Relaxed structures from a DFT study of an O vacancy near the interface of amorphous Al2O3 on amorphous InGa3Zn2O8

They can include metastable forms and reference structures, such as a clean host or a free molecule. Learned potentials proposed many of the starting structures, and made any amorphous part.

A periodic cell (Al52Ga30In10O157Zn20), relaxed in r2SCAN:
269
Lattice="11 0 0 0 11 0 0 0 25.3497" pbc="T T T"
Ga 8.343 3.888 0.288
O 7.857 9.346 0.253
O 0.24 9.846 0.325
In 2.493 3.896 0.506
Zn 3.581 0.657 0.72
Zn 7.546 0.304 0.77
O 5.613 7.151 0.771
Ga 9.567 9.053 0.93
Ga 5.513 5.185 1.017
Ga 3.429 7.316 1.025
O 8.95 5.428 1.233
In 10.965 6.151 1.196
O 1.498 7.687 1.206
O 5.771 3.147 1.264
O 3.663 5.455 1.258
O 2.954 2.253 1.712
O 8.966 2.786 1.652
Zn 10.904 2.847 1.672
O 0.333 0.968 1.762
O 3.274 10.076 1.756
Zn 1.432 9.658 1.914
O 6.24 0.295 2.218
O 8.961 10.524 2.165
O 0.807 4.435 2.287
O 9.866 7.765 2.31
Ga 6.02 2.041 2.655
O 6.012 5.469 2.841
Zn 8.307 6.376 2.816
O 3.925 7.81 2.798
Ga 10.276 0.354 3.161
O 7.259 7.961 3.152
Zn 8.669 3.643 3.31
Ga 5.614 7.25 3.327
Ga 2.808 1.971 3.488
Ga 3.847 9.829 3.47
In 7.279 9.976 3.504
O 0.367 9.806 3.605
O 4.631 2.499 3.896
Zn 4.766 4.529 3.918
O 0.958 6.689 3.871
Ga 10.713 8.037 3.943
O 7.264 2.401 3.974
Ga 1.261 4.788 4.058
O 2.864 0.31 4.166
O 10.002 1.819 4.296
O 8.725 5.201 4.344
Zn 2.803 7.102 4.345
O 5.41 9.751 4.431
O 1.725 2.921 4.581
O 3.099 5.169 4.682
O 8.65 10.646 4.957
O 2.941 8.879 5.065
Zn 1.587 10.303 5.128
Ga 8.314 1.487 5.238
O 5.131 7.195 5.159
Ga 5.49 2.411 5.583
O 5.907 4.219 5.638
O 10.044 7.973 5.624
Zn 10.708 2.894 5.846
O 0.52 4.686 5.813
Ga 4.617 8.828 5.988
O 6.661 1.122 6.16
In 7.815 4.958 6.246
Zn 4.82 5.818 6.395
O 8.769 2.839 6.511
In 2.439 3.848 6.519
Zn 10.753 6.309 6.589
O 4.031 2.4 6.738
In 9.118 9.524 6.696
O 0.577 10.276 6.712
O 4.544 10.419 7.02
O 7.088 9.121 7.223
O 0.955 2.447 7.428
Ga 6.324 10.775 7.421
O 9.205 5.726 7.503
O 1.361 7.025 7.459
O 6.325 5.989 7.632
Zn 1.529 0.595 7.715
O 3.661 5.053 7.737
O 4.228 8.021 7.794
Ga 0.882 8.719 7.768
O 8.822 0.218 8.08
Ga 4.433 1.887 8.449
O 10.133 8.806 8.441
In 8.031 2.197 8.477
O 6.113 1.141 8.723
Zn 2.919 6.682 8.659
Ga 3.866 9.75 8.694
In 6.191 7.783 8.779
O 3.127 0.704 8.876
Ga 5.454 4.79 8.921
O 2.041 9.451 8.952
O 7.136 3.978 9.052
Ga 0.377 2.724 9.199
Zn 8.794 5.127 9.274
O 9.66 3.217 9.518
O 5.503 9.673 9.646
O 0.237 0.862 9.699
O 4.512 3.257 9.667
O 1.653 3.921 9.784
Ga 9.57 10.944 9.779
O 4.904 6.257 9.937
Ga 9.53 7.869 9.883
O 7.819 7.238 9.951
Zn 1.895 0.028 10.336
O 10.183 6.233 10.309
Zn 6.287 0.243 10.576
O 8.206 1.021 10.564
O 2.299 6.887 10.653
Ga 3.094 3.302 10.826
O 9.759 9.463 10.937
In 0.829 5.379 11.146
O 3.014 9.834 11.319
O 2.448 1.705 11.501
In 9.178 2.635 11.637
Zn 7.704 6.327 11.723
Ga 4.285 6.393 11.684
Ga 2.189 8.337 11.86
O 5.285 1.046 12.041
O 0.042 3.542 12.007
O 3.484 4.658 12.036
O 8.182 4.494 12.057
O 5.954 6.981 12.347
Zn 3.656 0.182 12.546
O 10.285 1.117 12.788
Ga 1.076 1.516 12.78
Ga 9.802 9.101 12.771
O 8.409 7.88 12.937
O 0.595 8.336 12.889
O 3.417 7.497 12.996
O 0.746 5.645 13.237
Ga 6.147 1.91 13.374
O 1.952 0.028 13.542
Ga 6.633 8.318 13.456
O 7.997 2.139 13.57
O 5.957 3.725 13.588
Al 7.827 4.105 13.745
Al 0.211 4.06 13.772
Zn 4.069 4.179 13.785
O 6.514 10.104 13.768
O 1.444 2.783 14.003
Al 0.745 7.08 14.176
O 9.735 10.093 14.319
Ga 9.438 1.021 14.536
O 9.56 3.999 14.453
O 7.491 5.63 14.707
Al 3.696 7.533 14.798
O 4.155 5.754 15.032
O 5.727 7.682 15.043
O 5.508 1.432 15.111
O 10.33 7.362 15.142
O 3.355 9.3 15.161
Al 2.014 10.492 15.204
O 2.049 6.866 15.296
Al 6.455 10.91 15.311
Al 5.859 5.868 15.543
O 3.285 3.5 15.581
Al 8.782 6.586 15.581
Al 9.982 9.055 15.747
Al 1.552 2.537 15.803
O 0.799 4.321 15.752
O 8.085 0.409 15.876
O 10.62 1.938 15.851
Al 2.459 5.194 15.912
O 8.329 8.319 16.015
O 2.369 0.974 16.083
O 0.651 9.691 16.111
Al 4.814 2.76 16.181
Al 9.983 3.67 16.261
O 5.883 4.183 16.358
O 5.734 9.854 16.514
O 9.158 5.275 16.718
Al 6.655 8.302 16.668
O 8.269 2.925 16.83
Al 4.083 9.329 16.799
O 6.789 6.486 17.019
Al 7.484 4.491 17.056
O 4.093 7.627 17.129
Al 8.09 1.286 17.432
O 4.428 2.021 17.695
O 2.429 5.361 17.681
O 2.927 10.177 17.706
O 1.655 2.615 17.79
Al 1.161 9.61 17.875
Al 2.792 1.045 17.959
O 10.503 3.631 18.164
O 6.67 0.695 18.323
Al 2.981 6.946 18.314
O 1.452 7.877 18.326
O 6.982 8.594 18.403
O 10.341 9.183 18.351
O 9.468 0.91 18.485
Al 0.044 1.866 18.517
O 1.009 0.274 18.613
Al 1.34 4.294 18.643
O 7.615 4.879 18.716
Al 7.381 6.866 18.784
Al 9.507 4.992 19.023
O 9.164 6.824 18.969
Al 10.815 7.544 19.131
Al 5.288 1.673 19.251
Al 6.502 10.13 19.352
Al 9.54 10.366 19.427
O 0.216 5.59 19.532
O 3.552 0.973 19.685
O 4.908 9.359 19.732
O 3.736 6.645 19.883
O 6.331 6.409 20.146
O 0.59 1.999 20.238
O 6.162 3.062 20.176
O 2.225 4.133 20.2
O 8.034 10.078 20.263
Al 7.029 4.686 20.422
Al 1.081 0.235 20.515
O 8.946 4.328 20.549
O 2.218 9.823 20.61
O 5.854 0.582 20.654
Al 5.123 7.767 20.698
Al 3.921 10.505 20.708
O 0.251 7.79 20.808
O 10.494 10.505 20.852
Al 3.201 5.402 21.113
Al 1.428 3.03 21.352
Al 0.229 6.033 21.4
Al 6.612 1.968 21.567
Al 1.867 8.269 21.601
O 6.37 8.518 21.748
O 1.897 6.359 21.902
O 3.72 8.239 21.897
Al 7.698 9.551 21.938
O 8.296 2.282 22.158
O 7.243 4.808 22.228
O 1.107 0.472 22.308
O 0.248 3.999 22.259
Al 8.97 4.17 22.284
O 2.699 2.475 22.471
O 9.8 6.073 22.465
O 4.02 10.937 22.518
Al 10.723 10.214 22.63
O 9.213 9.05 22.724
Al 4.111 3.59 22.768
O 5.607 2.539 22.903
O 7.169 10.993 22.975
Al 2.583 0.812 23.124
O 0.967 8.929 23.096
Al 8.454 1.214 23.545
Al 6.623 5.747 23.534
O 5.054 6.38 23.45
Al 9.319 7.426 23.475
Al 4.287 7.913 23.511
Al 5.447 10.766 23.596
O 10.016 0.433 23.939
Al 0.116 3.941 24.04
O 9.35 3.932 24.06
O 7.675 7.079 24.086
O 5.425 9.119 24.237
O 4.095 3.523 24.563
O 2.95 7.977 24.659
O 2.134 0.463 24.757
Al 5.713 2.596 24.808
Al 1.128 8.373 24.801
O 5.145 0.859 24.942
O 7.569 1.896 24.926
O 6.675 4.577 24.926
O 1.004 5.143 24.947
O 10.364 7.622 24.917
O 0.552 2.563 25.055
Al 6.652 8.162 25.106
Al 0.427 0.716 25.258

A periodic cell (Al52Ga30In10O157Zn20, charge +1, net moment 1 μB), relaxed in r2SCAN:
269
Lattice="11 0 0 0 11 0 0 0 25.3497" pbc="T T T"
O 7.843 9.326 0.238
Ga 8.336 3.926 0.289
O 0.235 9.844 0.322
In 2.427 3.864 0.584
O 5.513 7.05 0.574
Zn 3.578 0.634 0.729
Zn 7.556 0.292 0.789
Ga 9.56 9.046 0.926
Ga 5.465 5.13 1.028
Ga 3.414 7.272 1.016
O 8.942 5.463 1.201
In 10.967 6.155 1.216
O 1.495 7.692 1.199
O 5.78 3.128 1.285
O 3.619 5.412 1.309
O 2.957 2.213 1.734
O 8.922 2.814 1.654
Zn 10.85 2.824 1.711
O 3.271 10.04 1.739
O 0.305 0.957 1.772
Zn 1.423 9.653 1.92
O 6.226 0.277 2.216
O 8.951 10.514 2.153
O 0.794 4.404 2.288
O 9.856 7.766 2.309
Ga 6.011 2.015 2.678
O 5.994 5.476 2.826
Zn 8.291 6.383 2.802
O 3.942 7.78 2.779
O 7.206 7.97 3.007
Ga 10.259 0.328 3.187
Zn 8.632 3.651 3.327
Ga 5.607 7.237 3.391
Ga 2.812 1.946 3.513
Ga 3.85 9.796 3.455
In 7.273 9.96 3.505
O 0.364 9.791 3.608
O 0.939 6.665 3.825
O 4.629 2.487 3.909
Zn 4.764 4.518 3.925
Ga 10.706 8.023 3.946
O 7.262 2.387 3.978
Ga 1.259 4.766 4.062
O 2.872 0.274 4.158
O 9.995 1.822 4.291
O 8.693 5.223 4.335
Zn 2.779 7.083 4.315
O 5.41 9.702 4.419
O 1.728 2.906 4.591
O 3.094 5.167 4.676
O 8.672 10.635 4.931
O 2.946 8.844 5.047
Zn 1.598 10.276 5.133
Ga 8.311 1.476 5.241
O 5.169 7.178 5.198
Ga 5.492 2.401 5.598
O 5.906 4.21 5.633
O 10.03 7.958 5.618
O 0.51 4.68 5.807
Zn 10.696 2.887 5.859
Ga 4.609 8.812 5.998
O 6.655 1.088 6.139
In 7.808 4.963 6.253
Zn 4.81 5.793 6.413
O 8.756 2.834 6.508
In 2.429 3.84 6.532
Zn 10.752 6.304 6.601
O 4.03 2.397 6.743
In 9.123 9.523 6.695
O 0.581 10.265 6.709
O 4.536 10.409 7.011
O 7.093 9.115 7.213
O 0.949 2.441 7.43
O 1.364 7.022 7.45
Ga 6.316 10.762 7.429
O 9.206 5.717 7.506
O 6.324 5.972 7.64
Zn 1.523 0.588 7.721
O 3.646 5.045 7.745
O 4.227 8.015 7.799
Ga 0.884 8.713 7.777
O 8.832 0.218 8.074
O 10.133 8.797 8.434
Ga 4.432 1.889 8.454
In 8.038 2.196 8.484
O 6.117 1.147 8.711
Zn 2.919 6.677 8.661
Ga 3.865 9.749 8.695
In 6.196 7.778 8.775
O 3.13 0.699 8.874
Ga 5.473 4.785 8.946
O 2.04 9.449 8.958
O 7.151 3.975 9.075
Ga 0.386 2.722 9.206
Zn 8.805 5.124 9.283
O 9.669 3.216 9.518
O 5.519 9.685 9.62
O 0.245 0.86 9.701
O 4.521 3.256 9.673
O 1.663 3.923 9.78
Ga 9.574 10.946 9.778
O 4.916 6.257 9.943
Ga 9.53 7.867 9.881
O 7.82 7.237 9.953
Zn 1.904 0.032 10.34
O 10.192 6.235 10.305
Zn 6.293 0.25 10.57
O 8.211 1.026 10.56
O 2.317 6.892 10.653
Ga 3.101 3.308 10.828
O 9.757 9.463 10.93
In 0.841 5.386 11.139
O 3.036 9.839 11.313
O 2.455 1.71 11.5
In 9.181 2.645 11.633
Zn 7.696 6.329 11.723
Ga 4.282 6.401 11.683
Ga 2.199 8.348 11.853
O 5.294 1.049 12.04
O 0.049 3.552 11.999
O 3.489 4.664 12.036
O 8.184 4.5 12.061
O 5.951 6.989 12.353
Zn 3.664 0.19 12.545
O 10.289 1.137 12.792
Ga 1.081 1.525 12.774
Ga 9.806 9.099 12.76
O 8.413 7.877 12.945
O 0.604 8.345 12.878
O 3.412 7.503 13.003
O 0.772 5.649 13.232
Ga 6.153 1.915 13.372
O 1.954 0.034 13.536
Ga 6.636 8.326 13.455
O 8.003 2.148 13.576
O 5.961 3.73 13.598
Al 7.831 4.108 13.747
Al 0.22 4.069 13.76
Zn 4.077 4.192 13.783
O 6.521 10.11 13.774
O 1.448 2.788 14.001
Al 0.769 7.088 14.163
O 9.738 10.106 14.3
Ga 9.444 1.035 14.533
O 9.573 4.011 14.45
O 7.495 5.63 14.717
Al 3.701 7.544 14.801
O 4.159 5.764 15.039
O 5.737 7.692 15.049
O 5.519 1.439 15.114
O 10.344 7.375 15.113
O 3.356 9.315 15.161
Al 2.009 10.501 15.197
O 2.054 6.878 15.31
Al 6.467 10.919 15.312
Al 5.863 5.877 15.548
O 3.292 3.506 15.581
Al 8.803 6.593 15.553
Al 9.987 9.062 15.712
Al 1.563 2.549 15.795
O 0.812 4.331 15.752
O 8.097 0.419 15.88
O 10.633 1.952 15.874
Al 2.465 5.199 15.911
O 8.346 8.32 16.017
O 2.367 0.979 16.085
O 0.644 9.703 16.117
Al 4.828 2.772 16.175
Al 10 3.695 16.255
O 5.892 4.195 16.37
O 5.748 9.868 16.526
O 9.175 5.301 16.711
Al 6.669 8.309 16.666
O 8.286 2.947 16.827
Al 4.09 9.354 16.79
Al 7.502 4.516 17.045
O 6.79 6.495 17.031
O 4.101 7.649 17.12
Al 8.101 1.309 17.426
O 4.435 2.027 17.688
O 2.436 5.366 17.691
O 2.934 10.185 17.718
O 1.677 2.633 17.796
Al 2.799 1.057 17.949
Al 1.157 9.626 17.876
O 10.523 3.656 18.158
O 6.683 0.724 18.333
Al 2.975 6.969 18.274
O 1.452 7.888 18.332
O 7.005 8.604 18.407
O 10.358 9.202 18.402
O 9.473 0.932 18.49
Al 0.049 1.883 18.482
O 1.014 0.294 18.611
Al 1.366 4.286 18.661
O 7.647 4.887 18.713
Al 7.405 6.873 18.778
Al 9.535 4.99 19.038
O 9.194 6.821 19
Al 5.287 1.697 19.243
Al 10.827 7.57 19.156
Al 6.519 10.147 19.331
Al 9.546 10.398 19.443
O 0.253 5.563 19.588
O 3.544 1.007 19.686
O 4.926 9.385 19.741
O 3.743 6.674 19.852
O 6.332 6.411 20.131
O 0.605 2.049 20.208
O 6.123 3.104 20.195
O 2.305 4.139 20.246
O 8.034 10.107 20.272
Al 7.053 4.696 20.406
Al 1.091 0.274 20.501
O 8.958 4.312 20.555
O 2.227 9.862 20.626
O 5.84 0.616 20.66
Al 5.15 7.793 20.689
Al 3.936 10.547 20.699
O 0.288 7.785 20.835
O 10.508 10.538 20.866
Al 3.126 5.524 21.035
Al 1.425 3.03 21.369
Al 0.222 6.029 21.435
Al 6.595 1.993 21.569
Al 1.872 8.328 21.618
O 6.387 8.504 21.753
O 3.719 8.227 21.886
Al 7.702 9.555 21.937
O 1.901 6.35 21.962
O 8.276 2.274 22.165
O 7.238 4.798 22.214
O 1.116 0.566 22.29
O 0.271 4.014 22.278
Al 8.954 4.16 22.29
O 2.731 2.536 22.489
O 9.783 6.073 22.473
O 4.018 10.956 22.514
Al 10.723 10.249 22.637
O 9.217 9.053 22.72
O 5.611 2.583 22.926
Al 4.126 3.544 22.913
O 7.151 10.974 22.987
Al 2.591 0.83 23.132
O 0.986 8.988 23.104
O 4.946 6.191 23.182
Al 8.436 1.198 23.549
Al 6.578 5.715 23.512
Al 9.284 7.427 23.476
Al 4.268 7.797 23.489
Al 5.432 10.712 23.599
O 10.015 0.443 23.935
Al 0.105 3.943 24.06
O 9.34 3.919 24.058
O 7.616 7.063 24.05
O 5.391 9.045 24.2
O 2.924 7.872 24.621
O 4.088 3.52 24.651
O 2.128 0.476 24.755
Al 1.118 8.364 24.796
O 5.128 0.836 24.923
O 7.556 1.869 24.933
Al 5.744 2.563 24.855
O 6.645 4.553 24.912
O 10.35 7.624 24.904
O 0.994 5.145 24.961
O 0.546 2.566 25.077
Al 6.637 8.148 25.108
Al 0.422 0.716 25.276

A periodic cell (Al52Ga30In10O157Zn20, charge +2), relaxed in r2SCAN:
269
Lattice="11 0 0 0 11 0 0 0 25.3497" pbc="T T T"
Ga 8.363 3.791 0.343
O 0.152 9.833 0.29
In 2.37 3.814 0.569
Zn 7.337 0.098 0.686
Zn 3.565 0.584 0.761
Ga 9.441 8.989 0.837
Ga 5.31 4.788 1.031
O 3.598 5.472 1.145
In 10.857 6.091 1.161
Ga 3.057 7.249 1.205
O 5.777 2.989 1.345
O 8.899 5.345 1.259
O 1.283 7.691 1.294
O 8.951 2.716 1.724
O 0.257 0.851 1.817
O 2.936 2.2 1.75
Zn 10.874 2.746 1.831
O 3.164 9.999 1.76
Zn 1.286 9.851 1.947
O 8.829 10.419 2.077
O 6.135 0.18 2.233
O 0.796 4.387 2.271
O 9.734 7.724 2.257
O 5.846 5.469 2.714
Ga 5.973 1.896 2.754
Zn 8.205 6.359 2.767
O 3.877 7.736 2.788
O 7.072 7.906 2.928
Ga 10.08 0.258 3.2
Zn 8.606 3.619 3.347
Ga 2.776 1.929 3.537
Ga 5.512 7.195 3.457
Ga 3.773 9.756 3.471
In 7.208 9.873 3.497
O 0.245 9.763 3.624
O 4.592 2.454 3.942
O 0.881 6.65 3.87
Ga 10.615 7.984 3.888
O 7.217 2.366 4.005
Zn 4.752 4.495 3.981
Ga 1.206 4.749 4.059
O 2.806 0.246 4.155
O 9.935 1.797 4.294
O 8.584 5.213 4.319
O 5.347 9.61 4.412
Zn 2.68 7.057 4.513
O 1.667 2.883 4.59
O 3.041 5.139 4.646
O 8.636 10.617 4.861
O 2.895 8.845 5.077
Zn 1.504 10.265 5.118
Ga 8.259 1.452 5.266
O 5.086 7.122 5.251
Ga 5.464 2.376 5.635
O 5.876 4.201 5.646
O 9.899 7.927 5.556
O 0.434 4.653 5.792
Zn 10.666 2.838 5.862
Ga 4.572 8.808 6.036
O 6.613 1.036 6.14
In 7.787 4.952 6.258
O 8.71 2.821 6.529
In 2.364 3.833 6.535
Zn 4.771 5.744 6.506
Zn 10.697 6.316 6.542
In 9.083 9.512 6.676
O 0.469 10.278 6.68
O 3.997 2.422 6.757
O 4.504 10.419 7.015
O 7.045 9.103 7.173
O 1.333 7.068 7.323
O 0.927 2.409 7.43
O 9.18 5.715 7.507
Ga 6.281 10.751 7.504
Zn 1.498 0.537 7.747
O 3.497 5.078 7.741
O 6.299 5.928 7.703
Ga 0.829 8.726 7.741
O 4.194 8.024 7.849
O 8.784 0.195 8.092
O 10.093 8.774 8.422
Ga 4.413 1.938 8.471
In 8.047 2.205 8.521
O 6.11 1.218 8.71
Zn 2.812 6.685 8.652
Ga 3.833 9.789 8.708
In 6.176 7.798 8.779
O 3.131 0.741 8.903
O 1.983 9.558 8.857
Ga 5.562 4.806 9.087
Ga 0.402 2.722 9.207
O 7.205 3.982 9.225
Zn 8.847 5.109 9.287
O 9.694 3.218 9.539
O 5.549 9.768 9.546
O 0.236 0.87 9.712
O 4.518 3.32 9.676
O 1.635 3.959 9.799
Ga 9.572 10.952 9.787
Ga 9.503 7.91 9.91
O 4.917 6.289 10.002
O 7.773 7.363 10.004
Zn 1.889 0.067 10.36
O 10.075 6.248 10.389
O 2.096 6.955 10.542
Zn 6.308 0.297 10.57
O 8.222 1.045 10.572
Ga 3.092 3.381 10.829
O 9.816 9.494 10.954
In 0.773 5.41 11.161
O 3.044 9.831 11.245
O 2.47 1.767 11.487
In 9.196 2.653 11.663
Zn 7.862 6.357 11.74
Ga 4.472 6.375 11.783
Ga 2.208 8.324 11.799
O 5.319 1.076 12.044
O 0.072 3.552 12.052
O 8.252 4.517 12.121
O 3.531 4.706 12.055
O 6.1 6.952 12.438
Zn 3.676 0.211 12.479
O 10.313 1.138 12.818
Ga 1.095 1.603 12.764
Ga 9.886 9.167 12.806
O 3.483 7.513 12.922
O 0.667 8.392 12.928
O 8.524 7.907 12.974
O 0.725 5.695 13.257
Ga 6.184 1.952 13.369
O 1.989 0.09 13.481
Ga 6.758 8.348 13.489
O 8.034 2.174 13.604
O 5.994 3.767 13.611
Al 0.239 4.105 13.816
Al 7.875 4.129 13.798
Zn 4.094 4.185 13.8
O 6.614 10.136 13.767
O 1.472 2.824 14.034
Al 0.771 7.129 14.207
O 9.785 10.125 14.38
O 9.603 4.029 14.532
Ga 9.492 1.047 14.569
Al 3.746 7.563 14.732
O 7.563 5.64 14.795
O 4.208 5.793 15.015
O 5.776 7.725 15.042
O 5.557 1.468 15.109
O 3.401 9.338 15.096
Al 2.063 10.544 15.127
O 10.401 7.397 15.245
O 2.116 6.901 15.278
Al 6.525 10.959 15.296
O 3.332 3.537 15.594
Al 5.9 5.911 15.552
Al 8.847 6.622 15.65
Al 1.608 2.573 15.821
O 0.854 4.367 15.792
Al 10.035 9.1 15.835
O 8.133 0.471 15.904
O 10.675 1.971 15.93
Al 2.516 5.236 15.925
O 8.363 8.35 16.039
O 2.429 0.995 16.07
O 0.746 9.737 16.069
Al 4.872 2.799 16.173
Al 10.035 3.708 16.318
O 5.912 4.23 16.381
O 5.789 9.915 16.5
Al 6.68 8.343 16.66
Al 4.136 9.383 16.714
O 9.217 5.325 16.839
O 8.306 2.995 16.906
O 6.804 6.539 17.048
Al 7.495 4.557 17.095
O 4.162 7.698 17.121
Al 8.14 1.341 17.453
O 4.497 2.062 17.693
O 2.5 5.405 17.709
O 3.05 10.213 17.724
O 1.734 2.645 17.797
Al 1.262 9.662 17.797
Al 2.876 1.082 17.934
O 10.575 3.658 18.201
O 10.346 9.234 18.215
Al 3.034 7.026 18.279
O 1.494 7.941 18.264
O 6.725 0.746 18.363
O 6.981 8.656 18.402
O 9.515 0.938 18.5
Al 0.107 1.881 18.483
O 1.082 0.274 18.591
Al 1.391 4.319 18.649
O 7.572 4.986 18.761
Al 7.388 6.933 18.812
Al 9.516 5.056 18.981
O 9.179 6.908 19.009
Al 10.846 7.623 19.032
Al 5.344 1.754 19.256
Al 6.564 10.18 19.331
Al 9.592 10.382 19.392
O 0.252 5.676 19.464
O 3.607 1.034 19.681
O 3.753 6.781 19.878
O 5.108 9.377 20.044
O 0.686 2.002 20.195
O 6.177 3.137 20.218
O 2.22 4.196 20.287
O 6.414 6.549 20.279
O 8.075 10.059 20.269
Al 1.173 0.241 20.473
O 8.964 4.368 20.523
Al 7.07 4.753 20.486
O 5.881 0.664 20.684
O 0.329 7.923 20.708
O 2.372 9.85 20.668
Al 4.036 10.643 20.742
O 10.573 10.512 20.804
Al 5.189 7.775 20.88
Al 3.151 5.564 21.033
Al 0.248 6.21 21.239
Al 1.403 3.018 21.393
Al 6.65 2.042 21.582
Al 1.944 8.319 21.618
O 1.861 6.413 21.885
Al 7.819 9.621 21.953
O 4.356 4.942 22.085
O 3.816 8.077 22.09
O 8.334 2.286 22.161
O 6.567 8.453 22.25
O 1.151 0.53 22.266
O 0.116 3.743 22.337
Al 9.094 4.128 22.256
O 7.291 4.78 22.288
O 9.932 6.044 22.362
O 4.022 0.033 22.536
O 2.715 2.569 22.556
Al 10.791 10.257 22.597
O 9.322 9.052 22.688
O 7.198 0.012 22.986
O 5.638 2.446 22.988
Al 4.184 3.488 22.956
O 1.027 8.967 23.099
Al 2.57 0.858 23.158
Al 9.471 7.382 23.372
Al 8.486 1.232 23.56
Al 5.44 10.882 23.597
Al 6.729 5.658 23.668
Al 4.217 7.979 23.775
O 10.055 0.46 23.892
O 7.923 6.911 24.017
Al 0.07 3.865 24.094
O 9.312 3.942 24.101
O 5.476 6.81 24.217
Al 6.756 8.262 24.19
O 5.279 9.296 24.331
O 4.165 3.524 24.729
O 2.103 0.476 24.777
O 2.836 7.917 24.803
Al 1.049 8.398 24.831
Al 5.805 2.52 24.886
O 0.982 5.095 24.94
O 10.399 7.57 24.866
O 5.154 0.854 25.024
O 7.59 1.843 24.965
O 6.64 4.463 25.009
O 0.508 2.531 25.165
Al 0.374 0.692 25.28
O 7.816 9.279 25.289
